Relaxed point defects in V3Ta2Si3 (I4cm)

Each is one defect in a periodic cell, named by the atoms that it adds and removes. Nearby atoms may have rearranged, and its site needn't be the most stable one. Unless it was free, the lattice is the bulk crystal's, which may come from another functional.

One Ta vacancy (Si30Ta19V30, net moment 0.6 μB), relaxed in r2SCAN:
79
Lattice="0 0 -11.4479 9.4191 3.1397 5.724 3.1397 -9.4191 -5.724" pbc="T T T"
Ta 5.245 -8.407 -15.49
V 4.165 -7.36 -13.191
V 2.057 -5.26 -13.19
Si 5.45 -8.586 -11.585
Si 8.597 -7.104 -11.585
V 6.287 -6.281 -11.554
Si 3.977 -5.445 -11.629
Si 10.268 -5.422 -11.576
Si 7.118 -3.972 -11.599
V 3.134 -3.143 -11.559
V 3.139 -9.409 -11.532
Ta 4.193 -7.318 -9.769
Ta 2.098 -5.225 -9.772
Ta 8.372 -5.223 -9.769
Ta 5.229 -4.195 -9.78
Ta 1.053 -2.093 -9.769
Ta 7.322 -2.09 -9.772
Ta 4.19 -1.068 -9.771
Ta 11.526 -4.165 -9.745
Si 3.146 -9.409 -8.508
Si 6.281 -6.28 -8.507
Si 3.14 -3.146 -8.505
Si 9.399 -3.141 -8.503
Si 0.004 -0.004 -8.512
Si 6.268 -0.008 -8.503
V 5.223 -8.371 -7.464
V 8.383 -7.31 -7.479
V 4.2 -5.225 -7.479
V 10.46 -5.247 -7.48
V 7.271 -4.18 -7.471
V 5.243 -2.151 -7.473
V 2.109 -1.043 -7.482
V 8.365 -1.04 -7.468
V 4.178 1.058 -7.483
Si 8.603 -5.441 -5.865
Si 7.071 -2.351 -5.862
Si 0.819 -2.294 -5.861
Si 3.982 -0.814 -5.876
Si 10.247 -0.829 -5.867
Si 8.595 0.844 -5.865
V 3.151 -9.395 -5.829
Si 4.024 -7.022 -5.755
V 6.331 -6.298 -5.845
Si 2.397 -5.395 -5.758
Si 11.723 -3.972 -5.847
V 3.125 -3.09 -5.845
V 9.415 -3.134 -5.81
V 6.29 -0.003 -5.81
Si 5.318 -4.105 -5.638
Ta 5.23 -2.063 -4.054
Ta 8.364 -1.058 -4.06
Ta 8.36 -7.324 -4.041
Ta 10.473 -5.23 -4.03
Ta 7.36 -4.186 -4.046
Ta 2.102 -1.055 -4.04
Ta 4.193 1.058 -4.047
Ta 7.335 2.102 -4.046
Si 6.196 -6.258 -2.873
Si 3.163 -3.231 -2.877
Si 9.437 -3.136 -2.776
Si 6.282 0.005 -2.789
V 8.38 -5.262 -1.767
V 5.274 -4.153 -1.795
V 1.046 -2.102 -1.764
V 7.325 -2.098 -1.76
V 4.152 -1.052 -1.776
V 8.383 1.036 -1.76
V 11.567 -4.14 -1.731
V 10.47 -1.051 -1.738
Si 5.444 -2.317 -0.157
V 9.437 -3.124 -0.1
Si 2.308 -0.838 -0.143
Si 8.586 -0.828 -0.138
V 6.282 -0.006 -0.088
Si 3.983 0.812 -0.145
Si 7.113 2.306 -0.13
Ta 10.434 -1.039 1.684
Ta 8.363 1.05 1.69
V 7.314 2.113 3.968

One V vacancy (Si30Ta20V29), relaxed in r2SCAN:
79
Lattice="0 0 -11.4479 9.4191 3.1397 5.724 3.1397 -9.4191 -5.724" pbc="T T T"
Ta 5.204 -8.356 -15.523
Si 3.138 -9.405 -14.245
V 4.173 -7.303 -13.21
V 2.111 -5.243 -13.207
Si 5.442 -8.572 -11.575
Si 8.586 -7.114 -11.584
V 6.286 -6.278 -11.563
Si 3.981 -5.438 -11.563
Si 10.241 -5.446 -11.568
Si 7.108 -3.978 -11.559
V 3.135 -3.138 -11.56
V 3.138 -9.403 -11.533
Ta 4.199 -7.32 -9.751
Ta 2.091 -5.22 -9.754
Ta 11.542 -4.159 -9.81
Ta 1.057 -2.088 -9.752
Ta 7.329 -2.092 -9.753
Ta 8.361 -5.252 -9.748
Ta 5.224 -4.198 -9.715
Ta 4.161 -1.06 -9.741
Si 3.142 -9.414 -8.497
Si 9.437 -3.142 -8.525
Si 6.276 0 -8.502
Si 6.215 -6.268 -8.414
Si 3.147 -3.206 -8.415
V 5.279 -8.433 -7.483
V 8.383 -7.318 -7.475
V 10.468 -5.239 -7.485
V 7.355 -4.181 -7.472
V 5.235 -2.068 -7.465
V 2.106 -1.029 -7.478
V 8.374 -1.049 -7.463
V 4.165 1.043 -7.482
Si 5.335 -4.086 -6.079
Si 4.019 -7.033 -5.992
Si 2.381 -5.395 -5.991
Si 8.611 -5.446 -5.855
Si 11.73 -3.962 -5.856
Si 7.073 -2.35 -5.859
Si 0.813 -2.289 -5.854
Si 10.255 -0.832 -5.851
Si 8.597 0.841 -5.856
V 3.145 -9.398 -5.8
V 9.421 -3.132 -5.81
Si 3.973 -0.801 -5.844
V 6.289 -0.004 -5.804
V 6.34 -6.301 -5.748
V 3.12 -3.077 -5.746
Ta 4.212 -5.208 -4.091
Ta 7.312 -4.189 -4.06
Ta 5.231 -2.111 -4.062
Ta 8.357 -1.053 -4.055
Ta 8.375 -7.333 -4.045
Ta 10.471 -5.235 -4.045
Ta 2.089 -1.044 -4.041
Ta 4.191 1.07 -4.029
Ta 7.327 2.089 -4.039
Si 6.275 -6.279 -2.818
Si 3.139 -3.148 -2.816
Si 9.407 -3.139 -2.788
Si 6.27 -0.013 -2.791
V 8.376 -5.244 -1.755
V 5.25 -4.17 -1.759
V 1.039 -2.116 -1.761
V 4.173 -1.062 -1.753
V 10.4 -1 -1.762
V 8.374 1.033 -1.76
V 11.475 -4.211 -1.745
V 7.3 -2.109 -1.747
V 9.43 -3.131 -0.076
Si 5.437 -2.324 -0.103
Si 2.305 -0.844 -0.131
Si 8.578 -0.829 -0.127
V 6.279 -0.014 -0.079
Si 3.985 0.805 -0.124
Si 7.118 2.302 -0.137
Ta 10.482 -1.069 1.651
Ta 8.371 1.049 1.695
V 7.316 2.111 3.975

One Si vacancy (Si29Ta20V30), relaxed in r2SCAN:
79
Lattice="0 0 -11.4479 9.4191 3.1397 5.724 3.1397 -9.4191 -5.724" pbc="T T T"
Ta 5.227 -8.371 -15.493
V 4.177 -7.317 -13.205
V 2.105 -5.243 -13.209
Si 5.453 -8.59 -11.583
Si 8.589 -7.113 -11.584
Si 3.983 -5.436 -11.583
Si 10.255 -5.442 -11.581
Si 7.111 -3.972 -11.581
V 6.283 -6.281 -11.544
V 3.135 -3.14 -11.544
Ta 4.196 -7.324 -9.761
Ta 2.095 -5.223 -9.759
Ta 8.367 -5.23 -9.761
Ta 11.523 -4.169 -9.766
Ta 1.051 -2.095 -9.763
Ta 7.333 -2.086 -9.769
Ta 4.191 -1.051 -9.765
Ta 5.238 -4.185 -9.739
Si 6.279 -6.271 -8.48
Si 12.557 -6.277 -8.513
Si 3.151 -3.141 -8.483
Si 9.409 -3.14 -8.501
Si 6.281 -0.011 -8.498
V 5.235 -8.387 -7.478
V 8.394 -7.325 -7.483
V 4.205 -5.215 -7.456
V 10.454 -5.236 -7.477
V 7.297 -4.169 -7.491
V 5.25 -2.124 -7.49
V 2.103 -1.026 -7.482
V 4.178 1.031 -7.481
V 8.355 -1.064 -7.442
Si 3.984 -7.088 -5.859
Si 2.332 -5.43 -5.859
Si 8.564 -5.438 -5.86
Si 11.73 -3.963 -5.858
Si 0.85 -2.314 -5.863
Si 3.985 -0.853 -5.858
Si 10.248 -0.838 -5.861
Si 8.589 0.829 -5.861
V 3.144 -9.413 -5.81
V 6.259 -6.23 -5.798
V 3.192 -3.157 -5.799
V 9.404 -3.136 -5.809
Si 6.998 -2.421 -5.85
V 0.001 0.001 -5.809
V 6.286 -0.015 -5.807
Ta 4.25 -5.168 -4.105
Ta 8.351 -1.07 -4.078
Ta 8.375 -7.336 -4.043
Ta 10.47 -5.227 -4.05
Ta 7.307 -4.197 -4.037
Ta 5.223 -2.115 -4.038
Ta 2.087 -1.045 -4.044
Ta 4.189 1.054 -4.042
Ta 7.33 2.09 -4.044
Si 6.274 -6.283 -2.8
Si 12.556 -6.276 -2.785
Si 3.141 -3.145 -2.797
Si 9.405 -3.141 -2.804
Si 6.281 -0.015 -2.806
V 8.377 -5.247 -1.76
V 5.258 -4.166 -1.78
V 11.527 -4.16 -1.758
V 1.035 -2.106 -1.76
V 4.176 -1.038 -1.759
V 10.451 -1.046 -1.758
V 8.385 1.038 -1.754
V 7.317 -2.102 -1.75
V 9.427 -3.134 -0.091
Si 5.444 -2.313 -0.134
Si 2.311 -0.833 -0.135
Si 8.591 -0.827 -0.137
V 6.279 -0.001 -0.09
Si 3.965 0.845 -0.138
Si 7.107 2.314 -0.138
Ta 10.469 -1.054 1.68
Ta 8.371 1.052 1.678
V 7.315 2.106 3.969
